Relaxed structures: Fm-3m Pt(111) on Pa-3 PdSb2(100)

20 cells of Pt(111) on 3 of PdSb2(100), with [1-21] along [011]; the film is strained by −1.0% and −4.7% in the plane and +3.9% along its normal. The learned potential PET-MAD placed the film on the substrate, for up to three pairs of terminations. DFT then relaxed up to 6 Å on each side of the interface, with the rest of the substrate held and the rest of the film rigid, and the same atoms of each slab alone.

The interface (Pd24Pt120Sb48), relaxed in r2SCAN+rVV10:
192
Lattice="6.4948 6.4948 0 -12.9896 6.4948 0 0 0 38.4" pbc="T T F"
Sb -0.945 1.539 6.733
Sb -8.805 4.782 6.73
Sb -2.31 4.782 6.73
Sb 4.185 4.782 6.73
Sb -7.439 8.034 6.733
Sb -0.945 8.034 6.733
Pd -6.542 3.813 7.702
Pd -0.047 3.813 7.702
Pd -9.701 7.057 7.696
Pd -3.206 7.057 7.696
Pd 3.288 7.057 7.696
Pd -6.542 10.308 7.702
Sb -4.092 2.986 8.102
Sb 2.402 2.986 8.102
Sb -12.15 6.236 8.102
Sb -5.655 6.236 8.102
Sb 0.84 6.236 8.102
Sb -4.092 9.48 8.102
Sb -0.89 2.385 9.808
Sb -8.851 5.631 9.803
Sb -2.357 5.631 9.803
Sb 4.138 5.631 9.803
Sb -7.385 8.88 9.808
Sb -0.89 8.88 9.808
Pd -3.272 3.265 10.646
Pd 3.223 3.265 10.646
Pd -12.965 6.514 10.648
Pd -6.47 6.514 10.648
Pd 0.025 6.514 10.648
Pd -3.272 9.76 10.646
Sb -5.674 4.068 11.442
Sb 0.821 4.068 11.442
Sb -10.563 7.316 11.442
Sb -4.068 7.316 11.442
Sb 2.426 7.316 11.442
Sb -5.674 10.563 11.442
Sb -0.832 0.78 13.06
Sb -2.449 4.008 13.104
Sb -7.305 7.246 13.064
Sb -0.807 7.242 13.102
Sb -8.926 10.522 13.057
Sb -2.416 10.488 13.072
Pd -9.729 6.423 13.849
Pd -6.493 9.684 13.834
Pd -0.012 3.2 13.874
Pd -3.231 6.433 13.908
Pd 3.24 6.45 13.874
Pd 0.001 9.669 13.897
Sb -5.657 5.592 14.647
Sb -10.558 8.852 14.631
Sb -5.668 12.112 14.614
Sb 0.815 5.606 14.723
Sb -4.065 8.858 14.678
Sb -4.062 2.365 14.751
Sb -8.894 5.469 16.245
Sb 4.121 5.523 16.23
Sb -7.361 8.727 16.163
Sb -0.892 2.303 16.258
Sb -0.9 8.735 16.298
Sb -2.433 5.575 16.41
Pd -6.554 6.388 17.034
Pd -9.676 9.63 17.029
Pd -6.51 12.914 17.01
Pd -3.287 9.677 17.115
Pd -3.222 3.176 17.216
Pd -0.022 6.361 17.169
Sb -10.503 7.234 17.707
Sb -5.817 10.507 17.695
Sb 0.891 3.87 17.778
Sb -5.754 3.993 17.797
Sb 2.463 7.181 17.812
Sb -4.232 7.324 17.818
Pt -8.522 7.466 19.636
Pt -7.845 10.097 19.552
Pt -9.157 4.843 19.69
Pt 5.8 6.207 19.728
Pt -1.357 6.829 19.749
Pt -2.613 1.635 19.84
Pt -0.068 2.304 19.828
Pt 2.579 2.94 19.83
Pt -2.002 4.242 19.763
Pt 3.225 5.511 19.805
Pt -6.597 5.569 19.816
Pt -5.952 8.142 19.822
Pt -0.725 9.428 19.806
Pt -3.279 8.768 19.877
Pt -4.547 3.572 20.041
Pt 0.564 4.942 20.056
Pt -3.926 6.135 20.079
Pt -11.118 6.827 20.13
Pt 1.19 7.514 20.053
Pt -5.241 10.736 20.14
Pt -8.121 6.001 22.147
Pt -1.594 2.737 22.232
Pt 3.617 4.029 22.173
Pt 4.254 6.633 22.201
Pt -7.453 8.596 22.153
Pt -2.255 9.89 22.208
Pt 0.333 0.79 22.301
Pt 1.016 3.368 22.284
Pt -6.168 4.056 22.258
Pt -0.968 5.337 22.282
Pt 1.668 5.97 22.345
Pt -5.526 6.642 22.284
Pt -2.881 7.286 22.305
Pt -10.015 7.942 22.31
Pt -0.315 7.948 22.294
Pt -4.848 9.196 22.341
Pt -6.822 11.182 22.281
Pt -3.541 4.67 22.359
Pt 2.307 8.568 22.362
Pt -4.184 11.811 22.381
Pt -1.183 1.223 24.603
Pt 1.422 1.873 24.636
Pt -0.523 3.82 24.62
Pt -7.681 4.484 24.57
Pt 2.08 4.459 24.627
Pt -5.087 5.124 24.64
Pt 4.662 5.12 24.575
Pt -2.474 5.772 24.648
Pt -9.61 6.422 24.64
Pt 0.12 6.421 24.634
Pt -7.034 7.074 24.573
Pt -4.433 7.713 24.648
Pt -1.833 8.381 24.621
Pt -8.96 9.022 24.595
Pt 0.76 9.026 24.642
Pt -6.383 9.665 24.624
Pt -3.117 3.165 24.651
Pt 2.727 7.059 24.651
Pt -3.773 10.31 24.652
Pt -5.733 12.267 24.657
Pt -2.707 1.652 26.959
Pt -0.109 2.302 26.959
Pt 2.489 2.951 26.959
Pt -4.655 3.601 26.959
Pt -2.057 4.25 26.959
Pt -9.201 4.9 26.959
Pt 0.541 4.9 26.959
Pt -6.604 5.549 26.959
Pt 3.139 5.549 26.959
Pt -4.006 6.199 26.959
Pt 5.737 6.199 26.959
Pt -11.15 6.848 26.959
Pt -1.408 6.848 26.959
Pt -8.552 7.498 26.959
Pt 1.19 7.498 26.959
Pt -5.954 8.147 26.959
Pt -3.356 8.797 26.959
Pt -0.758 9.446 26.959
Pt -7.902 10.096 26.959
Pt -5.305 10.745 26.959
Pt 0.318 0.779 29.303
Pt -1.63 2.727 29.303
Pt 0.968 3.377 29.303
Pt -6.177 4.026 29.303
Pt 3.566 4.026 29.303
Pt -3.579 4.676 29.303
Pt -0.981 5.325 29.303
Pt -8.125 5.975 29.303
Pt 1.617 5.975 29.303
Pt -5.527 6.624 29.303
Pt 4.215 6.624 29.303
Pt -2.929 7.274 29.303
Pt -10.073 7.923 29.303
Pt -0.331 7.923 29.303
Pt -7.476 8.573 29.303
Pt 2.267 8.573 29.303
Pt -4.878 9.222 29.303
Pt -2.28 9.872 29.303
Pt -6.826 11.171 29.303
Pt -4.228 11.82 29.303
Pt -1.206 1.207 31.694
Pt 1.392 1.857 31.694
Pt -3.154 3.156 31.694
Pt -0.556 3.805 31.694
Pt -7.7 4.455 31.694
Pt 2.042 4.455 31.694
Pt -5.102 5.104 31.694
Pt 4.64 5.104 31.694
Pt -2.504 5.754 31.694
Pt -9.649 6.403 31.694
Pt 0.093 6.403 31.694
Pt -7.051 7.053 31.694
Pt 2.691 7.053 31.694
Pt -4.453 7.702 31.694
Pt -1.855 8.351 31.694
Pt -8.999 9.001 31.694
Pt 0.743 9.001 31.694
Pt -6.401 9.65 31.694
Pt -3.803 10.3 31.694
Pt -5.752 12.248 31.694

The strained slab of Fm-3m Pt(111) alone (Pt120), relaxed in r2SCAN+rVV10:
120
Lattice="6.4948 6.4948 0 -12.9896 6.4948 0 0 0 25.6" pbc="T T F"
Pt -1.265 1.452 6.896
Pt 1.332 2.102 6.896
Pt -3.214 3.401 6.896
Pt -0.616 4.051 6.896
Pt -7.76 4.7 6.896
Pt 1.982 4.7 6.896
Pt -5.162 5.349 6.896
Pt 4.58 5.349 6.896
Pt -2.565 5.999 6.896
Pt -9.709 6.648 6.897
Pt 0.033 6.648 6.896
Pt -7.111 7.298 6.897
Pt 2.631 7.298 6.896
Pt -4.513 7.947 6.896
Pt -1.915 8.597 6.896
Pt -9.059 9.246 6.896
Pt 0.683 9.246 6.896
Pt -6.461 9.896 6.896
Pt -3.863 10.545 6.896
Pt -5.812 12.494 6.896
Pt -2.627 1.384 9.291
Pt -0.029 2.033 9.291
Pt 2.569 2.683 9.291
Pt -4.575 3.332 9.291
Pt -1.977 3.982 9.291
Pt -9.122 4.631 9.291
Pt 0.621 4.631 9.291
Pt -6.524 5.281 9.291
Pt 3.218 5.281 9.291
Pt -3.926 5.93 9.291
Pt 5.816 5.93 9.291
Pt -11.07 6.58 9.291
Pt -1.328 6.58 9.291
Pt -8.472 7.229 9.291
Pt 1.27 7.229 9.291
Pt -5.874 7.878 9.291
Pt -3.276 8.528 9.291
Pt -0.678 9.178 9.291
Pt -7.823 9.827 9.291
Pt -5.225 10.476 9.291
Pt -1.348 1.812 11.65
Pt 1.25 2.462 11.65
Pt -5.895 3.111 11.65
Pt -3.297 3.761 11.65
Pt -0.699 4.41 11.65
Pt -7.843 5.06 11.65
Pt 1.899 5.06 11.65
Pt -5.245 5.709 11.65
Pt 4.497 5.709 11.65
Pt -12.389 6.359 11.65
Pt -2.647 6.359 11.65
Pt -9.791 7.008 11.65
Pt -0.049 7.008 11.65
Pt -7.194 7.658 11.65
Pt 2.549 7.658 11.65
Pt -4.596 8.307 11.65
Pt -1.998 8.957 11.65
Pt -9.142 9.606 11.65
Pt -6.544 10.256 11.65
Pt -3.946 10.905 11.65
Pt -2.712 1.695 14.019
Pt -0.114 2.344 14.019
Pt 2.483 2.994 14.019
Pt -4.661 3.643 14.019
Pt -2.063 4.293 14.019
Pt -9.207 4.942 14.019
Pt 0.535 4.942 14.019
Pt -6.609 5.592 14.019
Pt 3.133 5.592 14.019
Pt -4.011 6.241 14.019
Pt 5.731 6.241 14.019
Pt -11.156 6.891 14.019
Pt -1.413 6.891 14.019
Pt -8.558 7.54 14.019
Pt 1.184 7.54 14.019
Pt -5.96 8.19 14.019
Pt -3.362 8.839 14.019
Pt -0.764 9.488 14.019
Pt -7.908 10.138 14.019
Pt -5.31 10.787 14.019
Pt 0.312 0.821 16.363
Pt -4.234 2.12 16.363
Pt -1.636 2.77 16.363
Pt 0.962 3.419 16.363
Pt -6.182 4.069 16.363
Pt 3.56 4.069 16.363
Pt -3.584 4.718 16.363
Pt -10.729 5.368 16.363
Pt -0.987 5.368 16.363
Pt -8.131 6.017 16.363
Pt 1.611 6.017 16.363
Pt -5.533 6.667 16.363
Pt 4.209 6.667 16.363
Pt -2.935 7.316 16.363
Pt -10.079 7.965 16.363
Pt -0.337 7.965 16.363
Pt -7.481 8.615 16.363
Pt -4.883 9.264 16.363
Pt -2.285 9.914 16.363
Pt -6.832 11.213 16.363
Pt -1.211 1.25 18.753
Pt 1.387 1.899 18.753
Pt -3.16 3.198 18.753
Pt -0.562 3.847 18.753
Pt -7.706 4.497 18.753
Pt 2.036 4.497 18.753
Pt -5.108 5.146 18.753
Pt 4.634 5.146 18.753
Pt -2.51 5.796 18.753
Pt -9.654 6.445 18.753
Pt 0.088 6.445 18.753
Pt -7.057 7.095 18.753
Pt 2.686 7.095 18.753
Pt -4.459 7.744 18.753
Pt -1.861 8.394 18.753
Pt -9.005 9.043 18.753
Pt 0.737 9.043 18.753
Pt -6.407 9.693 18.753
Pt -3.809 10.342 18.753
Pt -5.758 12.291 18.753
